Relaxed structures from a DFT study of the etch step (*O)3SiH + HCl(g) → (*O)2SiHCl + *OH (HCl breaking the Si-O back bond) on α-cristobalite SiO2(101) with 4.9 single silanols per nm²

They can include metastable forms, forms that only their symmetry keeps from distorting, and reference structures, such as a clean host or a free molecule. Many lattices were held, and may come from another functional. Learned potentials proposed many of the starting structures, and made any amorphous part.

A slab (16 H, 63 O and 32 Si atoms), relaxed in r2SCAN+rVV10 with the first 40 atoms held:
111
Lattice="12.8567 0 0 -2.0524 12.6918 0 0 0 22.5" pbc="T T F"
H 7.08 2.814 6
H 3.353 5.987 6
H -0.375 9.16 6
H 8.755 12.333 6
H 1.73 0.184 6.474
H 10.859 3.357 6.474
H 7.132 6.53 6.474
H 3.405 9.703 6.474
O 5.86 1.102 7.332
O 2.133 4.275 7.332
O 11.262 7.448 7.332
O 7.535 10.621 7.332
Si 6.589 2.542 7.355
Si 2.862 5.715 7.355
Si -0.866 8.888 7.355
Si 8.264 12.061 7.355
Si 2.254 0.295 7.843
O 9.267 0.518 7.774
Si 11.383 3.467 7.843
O 5.539 3.691 7.774
Si 7.656 6.64 7.843
O 1.812 6.864 7.774
Si 3.929 9.813 7.843
O 10.941 10.037 7.774
O 0 2.816 7.898
O 9.129 5.989 7.898
O 5.402 9.162 7.898
O 1.675 12.335 7.898
Si 5.232 0.017 8.345
O 2.383 1.84 8.29
Si 1.505 3.19 8.345
O 11.512 5.013 8.29
Si 10.634 6.363 8.345
O 7.785 8.186 8.29
Si 6.907 9.536 8.345
O 4.058 11.358 8.29
O 7.806 2.577 8.414
O 4.078 5.75 8.414
O 0.351 8.923 8.414
O 9.481 12.096 8.414
Si 9.109 1.722 8.849
Si 10.776 11.238 8.85
O 10.41 2.679 8.864
Si 5.378 4.891 8.853
O 6.68 5.847 8.865
Si 1.649 8.065 8.855
O 2.953 9.021 8.867
O -0.772 12.188 8.868
O 5.261 0.628 9.839
O 1.54 3.837 9.821
O 10.674 7.016 9.817
O 6.903 10.169 9.833
O 5.192 4.3 10.347
O 10.536 10.665 10.34
O 8.943 1.154 10.35
O 1.446 7.5 10.357
O 0.138 2.128 11.227
O 9.192 5.352 11.194
Si 9.991 6.76 11.249
Si 4.611 0.398 11.294
Si 0.882 3.567 11.263
O 5.464 8.529 11.293
Si 6.26 9.94 11.296
O 1.755 11.682 11.3
O 3.594 1.615 11.608
O -0.166 4.749 11.6
O 8.976 7.966 11.583
O 5.266 11.159 11.664
Si 9.437 1.391 11.875
Si 5.679 4.521 11.878
Si 1.924 7.674 11.896
Si 11.051 10.839 11.863
O -0.338 10.185 12.011
O 10.902 0.766 12.131
O 7.154 3.912 12.119
O 3.398 7.062 12.109
O 9.563 2.961 12.236
O 5.79 6.089 12.232
Si 8.696 4.317 12.347
O 2.021 9.232 12.328
O -1.651 12.396 12.27
O 5.763 0.423 12.429
Si 12.457 1.104 12.372
O 2.043 3.609 12.39
O 11.146 6.753 12.382
Si 4.937 7.453 12.394
O 7.443 9.949 12.4
Si 1.18 10.608 12.363
Si 3.363 2.744 12.748
Si -0.398 5.878 12.741
O 8.376 0.644 12.831
O 4.637 3.735 12.839
O 0.878 6.867 12.835
Si 8.75 9.067 12.752
O 10.027 10.061 12.844
Si 5.073 12.306 12.803
O -0.158 1.797 13.83
O 8.918 5.027 13.801
O 1.319 11.343 13.816
O 5.087 8.057 13.889
H 0.757 1.775 14.149
H 9.822 4.979 14.147
H 4.936 11.717 14.137
O 3.006 2.022 14.166
O -0.759 5.158 14.158
H 8.69 7.394 14.239
H 5.982 8.197 14.223
O 8.429 8.321 14.16
H 3.419 1.166 14.333
H -0.401 4.275 14.308
H 1.237 10.793 14.599

A slab (1 Cl, 17 H, 63 O and 32 Si atoms), relaxed in r2SCAN+rVV10 with the first 40 atoms held:
113
Lattice="12.8567 0 0 -2.0524 12.6918 0 0 0 22.5" pbc="T T F"
H 7.08 2.814 6
H 3.353 5.987 6
H -0.375 9.16 6
H 8.755 12.333 6
H 1.73 0.184 6.474
H 10.859 3.357 6.474
H 7.132 6.53 6.474
H 3.405 9.703 6.474
O 5.86 1.102 7.332
O 2.133 4.275 7.332
O 11.262 7.448 7.332
O 7.535 10.621 7.332
Si 6.589 2.542 7.355
Si 2.862 5.715 7.355
Si -0.866 8.888 7.355
Si 8.264 12.061 7.355
Si 2.254 0.295 7.843
O 9.267 0.518 7.774
Si 11.383 3.467 7.843
O 5.539 3.691 7.774
Si 7.656 6.64 7.843
O 1.812 6.864 7.774
Si 3.929 9.813 7.843
O 10.941 10.037 7.774
O 0 2.816 7.898
O 9.129 5.989 7.898
O 5.402 9.162 7.898
O 1.675 12.335 7.898
Si 5.232 0.017 8.345
O 2.383 1.84 8.29
Si 1.505 3.19 8.345
O 11.512 5.013 8.29
Si 10.634 6.363 8.345
O 7.785 8.186 8.29
Si 6.907 9.536 8.345
O 4.058 11.358 8.29
O 7.806 2.577 8.414
O 4.078 5.75 8.414
O 0.351 8.923 8.414
O 9.481 12.096 8.414
Si 9.109 1.722 8.849
Si 5.38 4.893 8.849
O 10.409 2.679 8.865
O 6.68 5.85 8.863
Si 1.649 8.064 8.853
O 2.952 9.021 8.866
Si 10.776 11.236 8.851
O -0.773 12.188 8.867
O 5.24 0.627 9.843
O 1.532 3.826 9.826
O 10.677 7.025 9.811
O 6.919 10.174 9.828
O 5.206 4.302 10.341
O 1.448 7.482 10.345
O 10.539 10.657 10.338
O 8.94 1.159 10.356
O 0.101 2.14 11.243
O 9.197 5.366 11.188
Si 9.994 6.776 11.244
Si 4.591 0.42 11.306
Si 0.866 3.569 11.269
O 5.443 8.57 11.291
Si 6.269 9.961 11.288
O 1.722 11.713 11.325
O 3.607 1.659 11.632
O -0.169 4.767 11.596
O 8.973 7.978 11.576
O 5.301 11.208 11.631
Si 9.431 1.41 11.878
Si 5.692 4.554 11.866
Si 1.935 7.673 11.879
Si 11.053 10.835 11.862
O -0.339 10.181 12.017
O 7.161 3.929 12.127
O 3.408 7.058 12.095
O 10.881 0.764 12.155
O 9.566 2.979 12.238
O 5.823 6.127 12.189
Si 8.703 4.341 12.346
O 2.038 9.238 12.275
O -1.662 12.397 12.253
O 5.757 0.428 12.429
Si 12.443 1.099 12.383
O 2.018 3.605 12.403
O 11.149 6.773 12.376
Si 4.942 7.47 12.381
O 7.444 9.96 12.4
Si 1.181 10.603 12.371
Si -0.395 5.899 12.736
O 8.337 0.71 12.85
Si 3.372 2.796 12.766
O 4.629 3.809 12.826
O 0.886 6.882 12.829
Si 8.748 9.072 12.752
O 10.026 10.062 12.846
Si 5.066 12.317 12.792
O -0.17 1.769 13.848
O 8.931 5.047 13.799
O 1.34 11.278 13.842
O 5.086 8.054 13.883
H 9.835 5.001 14.148
H 4.955 11.701 14.114
H 0.732 1.712 14.195
O 3.048 2.132 14.214
O -0.767 5.193 14.157
H 8.689 7.4 14.244
H 5.978 8.187 14.227
O 8.418 8.322 14.154
H 7.404 1.975 14.364
H -0.356 4.345 14.361
H 3.735 1.594 14.621
H 1.28 10.701 14.608
Cl 6.639 2.299 15.348

A slab (1 Cl, 17 H, 63 O and 32 Si atoms), relaxed in r2SCAN+rVV10 with the first 40 atoms held:
113
Lattice="12.8567 0 0 -2.0524 12.6918 0 0 0 22.5" pbc="T T F"
H 7.08 2.814 6
H 3.353 5.987 6
H -0.375 9.16 6
H 8.755 12.333 6
H 1.73 0.184 6.474
H 10.859 3.357 6.474
H 7.132 6.53 6.474
H 3.405 9.703 6.474
O 5.86 1.102 7.332
O 2.133 4.275 7.332
O 11.262 7.448 7.332
O 7.535 10.621 7.332
Si 6.589 2.542 7.355
Si 2.862 5.715 7.355
Si -0.866 8.888 7.355
Si 8.264 12.061 7.355
Si 2.254 0.295 7.843
O 9.267 0.518 7.774
Si 11.383 3.467 7.843
O 5.539 3.691 7.774
Si 7.656 6.64 7.843
O 1.812 6.864 7.774
Si 3.929 9.813 7.843
O 10.941 10.037 7.774
O 0 2.816 7.898
O 9.129 5.989 7.898
O 5.402 9.162 7.898
O 1.675 12.335 7.898
Si 5.232 0.017 8.345
O 2.383 1.84 8.29
Si 1.505 3.19 8.345
O 11.512 5.013 8.29
Si 10.634 6.363 8.345
O 7.785 8.186 8.29
Si 6.907 9.536 8.345
O 4.058 11.358 8.29
O 7.806 2.577 8.414
O 4.078 5.75 8.414
O 0.351 8.923 8.414
O 9.481 12.096 8.414
Si 9.109 1.721 8.85
Si 10.77 11.237 8.849
O 10.41 2.678 8.86
Si 5.378 4.892 8.853
O 6.678 5.849 8.863
Si 1.647 8.061 8.854
O 2.95 9.02 8.869
O -0.772 12.18 8.868
O 1.566 3.859 9.808
O 10.714 7.047 9.8
O 6.913 10.159 9.841
O 5.246 0.578 9.868
O 5.199 4.297 10.346
O 1.437 7.458 10.34
O 10.466 10.686 10.337
O 8.962 1.162 10.356
O 9.126 5.471 11.135
O 0.233 2.108 11.203
Si 10.015 6.815 11.224
Si 4.554 0.335 11.305
Si 0.927 3.569 11.251
O 5.478 8.511 11.297
Si 6.292 9.915 11.309
O 1.652 11.64 11.269
O 3.597 1.598 11.616
O -0.165 4.706 11.593
O 9.054 8.055 11.563
O 5.341 11.156 11.71
Si 9.519 1.517 11.831
Si 5.714 4.504 11.87
Si 1.902 7.629 11.882
O -0.425 10.104 11.93
Si 11.003 10.843 11.851
O 9.715 3.113 12.041
O 10.956 0.838 12.125
O 7.205 3.918 12.079
O 3.394 7.064 12.091
O 5.79 6.07 12.246
Si 8.737 4.378 12.267
O 1.916 9.185 12.305
Si 1.07 10.556 12.324
O -1.622 12.391 12.256
Si 12.523 1.117 12.358
O 2.096 3.639 12.37
O 11.156 6.725 12.367
Si 4.935 7.435 12.391
O 7.441 9.905 12.44
O 5.637 0.223 12.515
Si 3.392 2.744 12.744
Si -0.404 5.831 12.732
O 4.697 3.692 12.836
O 0.888 6.796 12.833
Si 8.775 9.075 12.785
O 8.408 0.954 12.854
O 9.997 10.132 12.896
Si 4.418 11.589 12.966
H 3.524 10.482 13.259
O 8.969 5.032 13.747
H 8.648 0.821 13.775
O -0.081 1.816 13.812
O 1.113 11.3 13.778
O 5.059 8.042 13.888
H 0.838 1.805 14.125
H 9.881 4.989 14.077
O -0.792 5.107 14.142
O 2.999 2.048 14.167
H 8.734 7.335 14.202
H 5.942 8.19 14.247
O 8.502 8.272 14.169
H -0.445 4.217 14.286
H 3.449 1.224 14.386
H 0.905 10.766 14.55
Cl 5.326 11.803 14.803

A slab (1 Cl, 17 H, 63 O and 32 Si atoms), relaxed in r2SCAN+rVV10 with the first 40 atoms held:
113
Lattice="12.8567 0 0 -2.0524 12.6918 0 0 0 22.5" pbc="T T F"
H 7.08 2.814 6
H 3.353 5.987 6
H -0.375 9.16 6
H 8.755 12.333 6
H 1.73 0.184 6.474
H 10.859 3.357 6.474
H 7.132 6.53 6.474
H 3.405 9.703 6.474
O 5.86 1.102 7.332
O 2.133 4.275 7.332
O 11.262 7.448 7.332
O 7.535 10.621 7.332
Si 6.589 2.542 7.355
Si 2.862 5.715 7.355
Si -0.866 8.888 7.355
Si 8.264 12.061 7.355
Si 2.254 0.295 7.843
O 9.267 0.518 7.774
Si 11.383 3.467 7.843
O 5.539 3.691 7.774
Si 7.656 6.64 7.843
O 1.812 6.864 7.774
Si 3.929 9.813 7.843
O 10.941 10.037 7.774
O 0 2.816 7.898
O 9.129 5.989 7.898
O 5.402 9.162 7.898
O 1.675 12.335 7.898
Si 5.232 0.017 8.345
O 2.383 1.84 8.29
Si 1.505 3.19 8.345
O 11.512 5.013 8.29
Si 10.634 6.363 8.345
O 7.785 8.186 8.29
Si 6.907 9.536 8.345
O 4.058 11.358 8.29
O 7.806 2.577 8.414
O 4.078 5.75 8.414
O 0.351 8.923 8.414
O 9.481 12.096 8.414
Si 9.108 1.721 8.849
O 10.409 2.678 8.863
Si 5.378 4.891 8.852
O 6.679 5.85 8.865
Si 1.65 8.065 8.853
O 2.954 9.02 8.867
Si 10.777 11.238 8.852
O -0.773 12.189 8.866
O 5.261 0.635 9.835
O 1.535 3.837 9.822
O 10.669 7.015 9.818
O 6.9 10.175 9.829
O 8.937 1.149 10.348
O 5.192 4.306 10.348
O 10.545 10.666 10.345
O 1.458 7.485 10.351
O 0.121 2.143 11.235
O 9.18 5.362 11.204
Si 4.595 0.406 11.285
Si 0.874 3.578 11.266
Si 9.984 6.768 11.251
O 5.461 8.538 11.289
Si 6.253 9.955 11.289
O 1.723 11.701 11.276
O 3.588 1.632 11.592
O -0.164 4.77 11.6
O 8.971 7.978 11.581
O 5.249 11.163 11.657
Si 9.428 1.391 11.873
Si 5.674 4.518 11.881
Si 1.918 7.688 11.891
Si 11.056 10.848 11.872
O -0.333 10.206 12.034
O 10.892 0.766 12.132
O 7.149 3.917 12.13
O 3.392 7.075 12.14
O 9.556 2.962 12.227
O 5.786 6.091 12.237
O 2.041 9.252 12.274
O -1.657 12.409 12.268
O 5.748 0.428 12.421
Si 12.445 1.112 12.376
O 2.036 3.618 12.392
Si 8.694 4.319 12.353
O 11.137 6.764 12.385
Si 4.937 7.452 12.372
O 7.433 9.966 12.393
Si 1.192 10.624 12.367
Si 3.354 2.746 12.746
Si -0.402 5.896 12.743
Si 8.741 9.084 12.745
O 8.362 0.646 12.827
O 4.626 3.742 12.841
O 0.868 6.895 12.833
O 10.021 10.068 12.844
Si 5.056 12.313 12.797
O -0.176 1.802 13.835
O 8.92 5.016 13.811
O 1.378 11.313 13.828
O 5.125 8.072 13.879
O 8.37 8.341 14.147
H 4.916 11.716 14.128
H 0.731 1.76 14.173
O 3 2.014 14.158
H 9.824 4.966 14.157
O -0.763 5.174 14.158
H 6.035 8.201 14.19
H 3.403 1.153 14.324
H -0.384 4.303 14.324
H 8.716 7.45 14.285
H 1.764 10.743 14.512
H 3.868 8.708 14.892
Cl 2.912 9.111 15.701

A slab (1 Cl, 17 H, 63 O and 32 Si atoms), relaxed in r2SCAN+rVV10 with the first 40 atoms held:
113
Lattice="12.8567 0 0 -2.0524 12.6918 0 0 0 22.5" pbc="T T F"
H 7.08 2.814 6
H 3.353 5.987 6
H -0.375 9.16 6
H 8.755 12.333 6
H 1.73 0.184 6.474
H 10.859 3.357 6.474
H 7.132 6.53 6.474
H 3.405 9.703 6.474
O 5.86 1.102 7.332
O 2.133 4.275 7.332
O 11.262 7.448 7.332
O 7.535 10.621 7.332
Si 6.589 2.542 7.355
Si 2.862 5.715 7.355
Si -0.866 8.888 7.355
Si 8.264 12.061 7.355
Si 2.254 0.295 7.843
O 9.267 0.518 7.774
Si 11.383 3.467 7.843
O 5.539 3.691 7.774
Si 7.656 6.64 7.843
O 1.812 6.864 7.774
Si 3.929 9.813 7.843
O 10.941 10.037 7.774
O 0 2.816 7.898
O 9.129 5.989 7.898
O 5.402 9.162 7.898
O 1.675 12.335 7.898
Si 5.232 0.017 8.345
O 2.383 1.84 8.29
Si 1.505 3.19 8.345
O 11.512 5.013 8.29
Si 10.634 6.363 8.345
O 7.785 8.186 8.29
Si 6.907 9.536 8.345
O 4.058 11.358 8.29
O 7.806 2.577 8.414
O 4.078 5.75 8.414
O 0.351 8.923 8.414
O 9.481 12.096 8.414
Si 10.776 11.238 8.848
Si 9.11 1.722 8.851
O 10.41 2.679 8.863
Si 5.379 4.892 8.853
O 6.68 5.849 8.864
Si 1.649 8.063 8.851
O 2.951 9.023 8.868
O -0.77 12.186 8.869
O 1.538 3.857 9.807
O 10.682 7.024 9.813
O 6.92 10.171 9.829
O 5.222 0.612 9.854
O 5.201 4.3 10.347
O 1.447 7.47 10.341
O 10.537 10.664 10.339
O 8.953 1.157 10.355
O 0.185 2.124 11.224
O 9.212 5.358 11.191
Si 10.005 6.768 11.247
Si 4.627 0.429 11.344
Si 0.892 3.582 11.252
O 5.453 8.555 11.285
Si 6.27 9.952 11.29
O 1.765 11.715 11.427
O -0.179 4.743 11.593
O 8.988 7.971 11.583
O 5.294 11.188 11.64
O 3.627 1.649 11.69
Si 9.47 1.399 11.873
Si 5.707 4.544 11.869
Si 1.941 7.644 11.872
Si 11.054 10.835 11.86
O -0.339 10.161 12.004
O 10.94 0.78 12.116
O 7.177 3.92 12.109
O 3.418 7.038 12.08
O 9.589 2.969 12.232
O 5.836 6.117 12.195
Si 8.718 4.323 12.343
O 2.04 9.21 12.271
O -1.625 12.389 12.266
O 5.815 0.446 12.439
Si 12.496 1.106 12.369
O 2.065 3.666 12.356
O 11.162 6.765 12.379
Si 4.949 7.458 12.374
O 7.447 9.946 12.401
Si 1.176 10.562 12.379
Si -0.391 5.875 12.735
O 8.425 0.646 12.842
Si 3.376 2.824 12.787
O 0.897 6.853 12.825
Si 8.756 9.067 12.756
O 10.03 10.067 12.848
Si 5.119 12.316 12.802
O 4.665 3.796 12.855
O -0.117 1.796 13.825
O 8.936 5.034 13.797
O 5.078 8.047 13.876
O 1.26 11.141 13.92
H 0.798 1.796 14.149
H 4.989 11.691 14.118
O 2.948 2.227 14.232
H 9.836 4.979 14.151
O -0.756 5.163 14.155
H 8.692 7.389 14.236
H 5.965 8.196 14.225
O 8.442 8.32 14.164
H -0.376 4.293 14.326
H 0.861 10.578 14.592
H 3.59 1.75 14.783
H 2.247 12.183 14.952
Cl 4.799 0.265 15.886

A slab (1 Cl, 17 H, 63 O and 32 Si atoms), relaxed in r2SCAN+rVV10 with the first 40 atoms held:
113
Lattice="12.8567 0 0 -2.0524 12.6918 0 0 0 22.5" pbc="T T F"
H 7.08 2.814 6
H 3.353 5.987 6
H -0.375 9.16 6
H 8.755 12.333 6
H 1.73 0.184 6.474
H 10.859 3.357 6.474
H 7.132 6.53 6.474
H 3.405 9.703 6.474
O 5.86 1.102 7.332
O 2.133 4.275 7.332
O 11.262 7.448 7.332
O 7.535 10.621 7.332
Si 6.589 2.542 7.355
Si 2.862 5.715 7.355
Si -0.866 8.888 7.355
Si 8.264 12.061 7.355
Si 2.254 0.295 7.843
O 9.267 0.518 7.774
Si 11.383 3.467 7.843
O 5.539 3.691 7.774
Si 7.656 6.64 7.843
O 1.812 6.864 7.774
Si 3.929 9.813 7.843
O 10.941 10.037 7.774
O 0 2.816 7.898
O 9.129 5.989 7.898
O 5.402 9.162 7.898
O 1.675 12.335 7.898
Si 5.232 0.017 8.345
O 2.383 1.84 8.29
Si 1.505 3.19 8.345
O 11.512 5.013 8.29
Si 10.634 6.363 8.345
O 7.785 8.186 8.29
Si 6.907 9.536 8.345
O 4.058 11.358 8.29
O 7.806 2.577 8.414
O 4.078 5.75 8.414
O 0.351 8.923 8.414
O 9.481 12.096 8.414
Si 9.106 1.72 8.847
Si 5.377 4.891 8.849
Si 10.778 11.24 8.848
O 10.409 2.675 8.864
O 6.68 5.846 8.866
Si 1.65 8.065 8.853
O 2.953 9.022 8.868
O -0.77 12.189 8.867
O 5.271 0.638 9.836
O 1.561 3.831 9.823
O 10.659 6.999 9.828
O 6.909 10.164 9.833
O 8.92 1.131 10.336
O 5.175 4.289 10.335
O 10.552 10.682 10.346
O 1.45 7.494 10.353
O 0.168 2.097 11.2
Si 4.66 0.368 11.298
Si 0.914 3.534 11.264
O 9.241 5.334 11.268
Si 10.029 6.748 11.293
O 5.513 8.496 11.305
Si 6.306 9.908 11.309
O 1.831 11.636 11.286
O -0.13 4.705 11.626
O 3.601 1.54 11.655
O 9.028 7.955 11.662
O 5.289 11.105 11.698
Si 9.461 1.349 11.845
Si 5.722 4.487 11.847
Si 1.965 7.633 11.882
Si -1.753 10.839 11.857
O 10.929 0.701 12.029
O 7.183 3.832 12.022
O -0.281 10.186 11.961
O 3.444 7.016 12.051
O 9.604 2.913 12.212
O 5.848 6.047 12.221
Si 12.463 1.074 12.329
O 2.077 9.19 12.33
Si 1.236 10.561 12.337
O -1.587 12.396 12.289
O 5.816 0.397 12.424
O 2.08 3.538 12.391
Si 8.707 4.253 12.356
O 11.218 6.727 12.39
Si 4.982 7.4 12.38
O 7.501 9.935 12.391
O 8.429 0.597 12.83
Si 3.422 2.712 12.751
O 4.683 3.713 12.83
Si -0.341 5.841 12.766
O 0.943 6.824 12.836
Si 8.818 9.089 12.809
Si 5.118 12.273 12.817
O 10.103 10.072 12.854
O -0.244 1.799 13.788
O 8.77 4.855 13.856
O 5.243 7.925 13.888
O 1.391 11.154 13.861
H 1.256 12.095 14.027
H 0.603 1.675 14.232
O 3.191 1.948 14.184
H -0.507 4.167 14.229
O -0.636 5.123 14.194
H 9.62 5.147 14.206
H 4.964 11.71 14.16
O 8.648 8.456 14.283
H 4.583 8.466 14.351
H 7.787 8.075 14.491
H 3.484 2.401 14.979
H 2.388 10.234 14.968
Cl 3.129 9.496 15.762

A slab (1 Cl, 17 H, 63 O and 32 Si atoms), relaxed in r2SCAN+rVV10 with the first 40 atoms held:
113
Lattice="12.8567 0 0 -2.0524 12.6918 0 0 0 22.5" pbc="T T F"
H 7.08 2.814 6
H 3.353 5.987 6
H -0.375 9.16 6
H 8.755 12.333 6
H 1.73 0.184 6.474
H 10.859 3.357 6.474
H 7.132 6.53 6.474
H 3.405 9.703 6.474
O 5.86 1.102 7.332
O 2.133 4.275 7.332
O 11.262 7.448 7.332
O 7.535 10.621 7.332
Si 6.589 2.542 7.355
Si 2.862 5.715 7.355
Si -0.866 8.888 7.355
Si 8.264 12.061 7.355
Si 2.254 0.295 7.843
O 9.267 0.518 7.774
Si 11.383 3.467 7.843
O 5.539 3.691 7.774
Si 7.656 6.64 7.843
O 1.812 6.864 7.774
Si 3.929 9.813 7.843
O 10.941 10.037 7.774
O 0 2.816 7.898
O 9.129 5.989 7.898
O 5.402 9.162 7.898
O 1.675 12.335 7.898
Si 5.232 0.017 8.345
O 2.383 1.84 8.29
Si 1.505 3.19 8.345
O 11.512 5.013 8.29
Si 10.634 6.363 8.345
O 7.785 8.186 8.29
Si 6.907 9.536 8.345
O 4.058 11.358 8.29
O 7.806 2.577 8.414
O 4.078 5.75 8.414
O 0.351 8.923 8.414
O 9.481 12.096 8.414
Si 5.379 4.893 8.848
Si 9.109 1.721 8.85
O 10.409 2.679 8.864
O 6.68 5.848 8.866
Si 1.65 8.065 8.853
O 2.953 9.02 8.867
Si 10.777 11.238 8.85
O -0.772 12.189 8.867
O 5.24 0.631 9.84
O 1.542 3.846 9.816
O 10.677 7.017 9.816
O 6.907 10.173 9.83
O 5.198 4.297 10.344
O 1.449 7.482 10.348
O 10.543 10.663 10.341
O 8.943 1.151 10.35
O 0.169 2.125 11.232
O 9.208 5.352 11.204
Si 4.617 0.408 11.312
Si 0.895 3.572 11.261
Si 10.003 6.763 11.253
O 5.469 8.542 11.294
Si 6.269 9.951 11.296
O 1.761 11.693 11.335
O 3.609 1.63 11.646
O -0.161 4.743 11.606
O 8.986 7.965 11.593
O 5.278 11.17 11.665
Si 9.456 1.383 11.871
Si 5.709 4.536 11.86
Si 1.939 7.661 11.883
Si 11.072 10.833 11.861
O -0.32 10.173 12.001
O 10.926 0.762 12.106
O 7.174 3.914 12.127
O 3.414 7.044 12.09
O 9.583 2.954 12.229
O 5.817 6.101 12.212
O 2.046 9.22 12.296
O -1.628 12.39 12.266
O 5.796 0.447 12.416
Si 12.479 1.095 12.368
O 2.07 3.636 12.373
Si 8.723 4.311 12.352
O 11.162 6.757 12.382
Si 4.947 7.456 12.384
O 7.457 9.957 12.395
Si 1.197 10.592 12.376
Si -0.385 5.878 12.743
O 8.407 0.636 12.838
Si 3.379 2.777 12.765
O 0.897 6.86 12.832
Si 8.761 9.075 12.755
O 10.044 10.06 12.844
Si 5.089 12.316 12.81
O 4.689 3.742 12.852
O -0.15 1.785 13.828
O 8.935 5.007 13.813
O 1.339 11.27 13.847
O 5.086 8.041 13.887
H 4.944 11.716 14.136
H 0.747 1.719 14.188
O 3.015 2.152 14.22
H 9.835 4.954 14.169
O -0.75 5.164 14.162
H 5.979 8.203 14.219
O 8.427 8.341 14.166
H -0.372 4.292 14.329
H 8.722 7.428 14.272
H 5.875 2.925 14.37
H 1.326 10.691 14.613
H 3.704 1.678 14.701
Cl 6.162 2.166 15.374

A slab (1 Cl, 17 H, 63 O and 32 Si atoms), relaxed in r2SCAN+rVV10 with the first 40 atoms held:
113
Lattice="12.8567 0 0 -2.0524 12.6918 0 0 0 22.5" pbc="T T F"
H 7.08 2.814 6
H 3.353 5.987 6
H -0.375 9.16 6
H 8.755 12.333 6
H 1.73 0.184 6.474
H 10.859 3.357 6.474
H 7.132 6.53 6.474
H 3.405 9.703 6.474
O 5.86 1.102 7.332
O 2.133 4.275 7.332
O 11.262 7.448 7.332
O 7.535 10.621 7.332
Si 6.589 2.542 7.355
Si 2.862 5.715 7.355
Si -0.866 8.888 7.355
Si 8.264 12.061 7.355
Si 2.254 0.295 7.843
O 9.267 0.518 7.774
Si 11.383 3.467 7.843
O 5.539 3.691 7.774
Si 7.656 6.64 7.843
O 1.812 6.864 7.774
Si 3.929 9.813 7.843
O 10.941 10.037 7.774
O 0 2.816 7.898
O 9.129 5.989 7.898
O 5.402 9.162 7.898
O 1.675 12.335 7.898
Si 5.232 0.017 8.345
O 2.383 1.84 8.29
Si 1.505 3.19 8.345
O 11.512 5.013 8.29
Si 10.634 6.363 8.345
O 7.785 8.186 8.29
Si 6.907 9.536 8.345
O 4.058 11.358 8.29
O 7.806 2.577 8.414
O 4.078 5.75 8.414
O 0.351 8.923 8.414
O 9.481 12.096 8.414
Si 9.105 1.719 8.848
O 10.407 2.673 8.867
Si 5.378 4.892 8.853
O 6.679 5.847 8.863
Si 1.651 8.067 8.857
O 2.954 9.021 8.863
Si 10.78 11.239 8.853
O -0.772 12.192 8.864
O 5.294 0.637 9.84
O 1.516 3.854 9.813
O 10.641 7.027 9.815
O 6.952 10.144 9.83
O 8.9 1.118 10.344
O 5.19 4.293 10.342
O 1.451 7.52 10.365
O 10.577 10.684 10.354
H 5.339 11.958 10.859
O -0.011 2.253 11.223
Si 0.807 3.652 11.242
O 9.027 5.522 11.235
Si 9.917 6.876 11.245
Si 4.555 0.489 11.267
Si 6.207 9.979 11.258
O 1.762 11.748 11.308
O 5.439 8.558 11.351
O 5.124 11.179 11.386
O 3.473 1.683 11.46
O -0.193 4.883 11.543
O 8.97 8.144 11.548
Si 9.376 1.49 11.857
Si 5.622 4.526 11.888
Si 1.894 7.74 11.912
Si 11.033 10.951 11.887
O 9.543 3.084 12.041
O -0.352 10.347 12.139
O 10.809 0.839 12.189
O 7.099 3.926 12.177
O 5.719 6.093 12.235
O 3.354 7.115 12.174
O -1.709 12.529 12.215
Si 8.64 4.394 12.335
O 2.001 9.306 12.298
O 5.637 0.694 12.447
Si 12.368 1.209 12.375
O 1.959 3.657 12.381
O 11.067 6.829 12.386
Si 4.905 7.476 12.441
O 7.358 10.076 12.393
Si 1.197 10.697 12.412
Si 3.269 2.749 12.674
Si -0.456 5.971 12.717
Si 8.69 9.223 12.731
O 4.558 3.72 12.808
O 0.807 6.972 12.839
O 8.276 0.87 12.857
O 9.963 10.218 12.853
Si 6.822 0.734 13.538
O -0.221 1.89 13.831
O 8.922 4.967 13.829
O 5.088 8.042 13.943
O 1.366 11.39 13.882
H 3.207 1.032 14.139
H 0.695 1.845 14.146
O 2.922 1.952 14.054
H 9.849 4.968 14.114
O -0.823 5.205 14.109
O 8.348 8.462 14.127
H 5.986 8.244 14.237
H -0.42 4.343 14.271
H 8.806 7.639 14.331
H 2.213 11.241 14.324
H 6.589 1.842 14.465
Cl 4.695 11.687 14.625
